Relaxed surfaces of BeHgTe2 (P-42c)

Miller indices refer to the conventional cell with roughly a = 6.1 Å, c = 11.9 Å. A slab's termination, or an adsorbate's site, needn't be the most stable one. Unless it was free, the lattice is the bulk crystal's, which may come from another functional.

A (110) slab (12 Be, 12 Hg and 24 Te atoms), relaxed in r2SCAN+rVV10 with the first 16 atoms held:
48
Lattice="8.6662 0 0 0 11.8841 0 0 0 25.5" pbc="T T F"
Te 4.557 1.479 11.463
Te 4.109 7.421 11.463
Hg 2.167 2.971 11.647
Be 6.5 2.971 11.647
Be 2.167 8.913 11.647
Hg 6.5 8.913 11.647
Te 8.443 1.479 11.83
Te 0.224 7.421 11.83
Te 6.683 4.463 13.59
Te 1.983 10.405 13.59
Be 0 0 13.813
Hg 4.333 0 13.813
Be 0 5.942 13.813
Hg 4.333 5.942 13.813
Te 1.983 4.463 14.037
Te 6.683 10.405 14.037
Te 0.247 1.63 6.934
Te 8.419 7.572 6.934
Te 4.083 1.173 7.36
Te 4.583 7.115 7.36
Hg 6.448 2.543 7.805
Hg 2.218 8.485 7.805
Be 2.223 2.579 7.873
Be 6.444 8.521 7.873
Hg 0.026 0.181 9.325
Te 2.32 4.496 9.265
Hg 8.641 6.123 9.325
Te 6.346 10.438 9.265
Be 4.336 5.916 9.477
Be 4.33 11.858 9.477
Te 6.35 4.517 9.765
Te 2.316 10.459 9.765
Te 0.204 1.514 15.768
Te 8.462 7.456 15.768
Be 2.17 2.973 16.021
Be 6.496 8.915 16.021
Te 4.16 1.518 16.141
Hg 6.535 3.118 16.085
Te 4.506 7.46 16.141
Hg 2.131 9.06 16.085
Be 4.376 5.547 17.564
Be 4.29 11.489 17.564
Hg 8.62 5.49 17.703
Hg 0.046 11.432 17.703
Te 2.386 4.276 18.085
Te 6.28 10.218 18.085
Te 6.23 4.435 18.563
Te 2.436 10.377 18.563

A (110) slab (12 Be, 12 Hg and 24 Te atoms), relaxed in r2SCAN+rVV10:
48
Lattice="8.6662 0 0 0 11.8841 0 0 0 27.7065" pbc="T T F"
Te 6.138 10.474 6.925
Te 2.404 10.307 7.463
Hg 8.569 11.299 7.699
Be 4.36 11.573 8.006
Te 4.053 7.371 9.103
Te 4.552 1.763 9.219
Hg 6.519 8.663 9.241
Te 0.252 7.274 9.473
Be 2.155 8.851 9.467
Te 8.512 1.434 9.74
Be 6.567 2.714 10.101
Hg 2.211 2.836 10.219
Te 2.015 10.431 11.413
Te 6.645 4.622 11.462
Be 8.656 6.115 11.6
Hg 4.325 6.36 11.569
Te 6.666 10.397 11.706
Be 0.01 11.844 11.734
Hg 4.35 0.042 11.777
Te 2.003 4.735 12.128
Te 0.235 1.557 13.644
Te 8.449 7.573 13.649
Be 6.475 9.048 13.742
Hg 2.21 9.066 13.844
Hg 6.543 3.124 13.862
Be 2.142 3.105 13.964
Te 4.116 1.631 14.057
Te 4.568 7.499 14.063
Te 6.336 10.677 15.579
Hg 0.017 5.984 15.929
Te 2.333 4.455 16.001
Be 4.343 5.902 15.973
Be 4.323 0.173 16.107
Hg 8.658 0.418 16.138
Te 2.312 10.564 16.245
Te 6.348 4.489 16.294
Hg 6.544 8.778 17.488
Be 2.234 8.656 17.605
Te 4.179 7.376 17.967
Te 4.585 1.332 18.233
Be 6.488 2.909 18.24
Hg 2.186 2.721 18.465
Te 0.219 7.705 18.488
Te 8.386 1.428 18.604
Be 0.027 5.631 19.701
Hg 4.236 5.357 20.007
Te 6.737 4.365 20.243
Te 1.805 4.532 20.781

A (102) slab (12 Be, 12 Hg and 24 Te atoms), relaxed in r2SCAN+rVV10 with the first 16 atoms held:
48
Lattice="6.1279 0 0 0 17.0715 0 0 0 25.3256" pbc="T T F"
Te 1.56 12.808 11.396
Hg 3.064 1.937 11.601
Te 1.244 4.046 11.616
Hg 3.064 6.205 11.601
Te 1.244 8.364 11.586
Hg 3.064 10.473 11.601
Be 3.064 14.74 11.601
Te 1.56 16.672 11.807
Te 4.568 14.886 13.539
Te 4.884 1.887 13.71
Be 0 4.005 13.734
Be 0 8.273 13.734
Hg 0 12.541 13.734
Be 0 16.809 13.734
Te 4.884 6.123 13.759
Te 4.568 10.195 13.93
Te 1.639 0.168 6.94
Te 1.015 12.744 7.227
Te 1.17 8.401 7.264
Te 1.283 3.909 7.417
Hg 2.655 14.862 7.808
Be 2.662 2.062 7.905
Hg 2.671 6.215 7.887
Hg 2.663 10.639 7.913
Te 4.592 2.17 9.274
Hg 0.167 16.936 9.331
Be 0.054 8.378 9.41
Be 0.018 12.668 9.438
Be 6.109 4.112 9.466
Te 4.905 6.264 9.455
Te 4.914 10.51 9.486
Te 4.627 14.623 9.687
Te 1.609 8.393 15.647
Te 1.317 3.983 15.799
Te 1.294 16.714 15.795
Hg 3.13 1.811 15.945
Be 3.071 10.359 15.925
Te 1.592 12.329 16.043
Hg 3.219 14.636 16.01
Hg 3.216 6.106 16.061
Be 5.759 12.504 17.41
Be 5.748 3.768 17.476
Hg 5.68 8.158 17.541
Be 5.762 16.718 17.477
Te 4.381 10.592 17.984
Te 4.775 1.702 18.244
Te 4.902 14.607 18.246
Te 4.685 5.714 18.424

A (001) slab (4 Be, 4 Hg and 8 Te atoms), relaxed in r2SCAN+rVV10 with the first 6 atoms held:
16
Lattice="6.1279 0 0 0 6.1279 0 0 0 26.1441" pbc="T T F"
Te 1.244 1.56 11.58
Te 4.884 4.568 11.58
Hg 3.064 0 13.072
Be 0 3.064 13.072
Te 4.884 1.56 14.564
Te 1.244 4.568 14.564
Hg 0 3.064 8.251
Te 4.501 1.028 8.535
Te 1.627 5.1 8.535
Hg 3.064 3.064 10.002
Be 0 0 10.123
Be 0 0 16.022
Hg 3.064 3.064 16.124
Be 3.064 0 17.622
Te 1.304 1.373 17.642
Te 4.824 4.755 17.642

A (103) slab (16 Be, 16 Hg and 32 Te atoms), relaxed in r2SCAN+rVV10 with the first 28 atoms held:
64
Lattice="6.1279 0 0 0 21.8905 0 0 0 28.805" pbc="T T F"
Te 4.568 1.378 11.554
Te 1.244 12.106 11.695
Be 0 3.226 12.12
Hg 3.064 14.171 12.12
Te 1.56 16.502 12.374
Te 4.884 5.339 12.515
Be 0 7.412 12.952
Be 3.064 18.357 12.952
Te 4.884 9.485 13.389
Te 1.56 20.212 13.53
Hg 3.064 0.653 13.784
Be 0 11.598 13.784
Te 1.244 2.718 14.209
Te 4.568 13.445 14.35
Hg 3.064 4.839 14.615
Hg 0 15.784 14.615
Te 4.568 18.123 14.88
Te 1.244 6.959 15.021
Hg 3.064 9.025 15.447
Be 0 19.97 15.447
Te 1.56 11.356 15.701
Te 4.884 0.193 15.842
Be 0 2.266 16.279
Be 3.064 13.211 16.279
Te 4.884 4.339 16.716
Te 1.56 15.066 16.857
Be 0 6.452 17.11
Hg 3.064 17.397 17.11
Te 4.238 1.937 7.67
Te 4.608 6.792 8.034
Hg 5.541 4.249 8.508
Te 4.728 10.599 8.935
Hg 1.256 17.496 8.975
Te 1.506 21.601 9.054
Be 5.634 0.926 9.266
Be 5.725 8.455 9.338
Be 2.882 1.662 9.692
Te 4.742 14.634 9.838
Be 5.68 12.473 10.085
Te 1.526 3.603 10.255
Hg 3.194 5.897 10.31
Be 5.827 16.598 10.76
Te 4.287 18.499 10.819
Te 1.296 7.908 10.942
Hg 0.125 20.399 11.143
Hg 3.148 10.052 11.206
Te 1.184 19.499 17.463
Te 4.595 8.322 17.674
Hg 3.011 21.69 17.894
Hg 0.123 10.613 18.047
Te 4.624 12.955 18.213
Hg 2.63 4.064 18.27
Te 1.137 1.795 18.4
Be 0.052 14.795 18.813
Be 2.666 8.187 19.032
Te 1.29 6.278 19.174
Te 5.002 16.913 19.172
Be 6.095 19.084 19.519
Hg 2.652 12.364 20.031
Te 1.612 9.861 20.329
Te 4.22 20.609 20.28
Hg 2.656 16.583 20.635
Te 1.078 14.408 21.005
Te 1.951 19.219 21.231
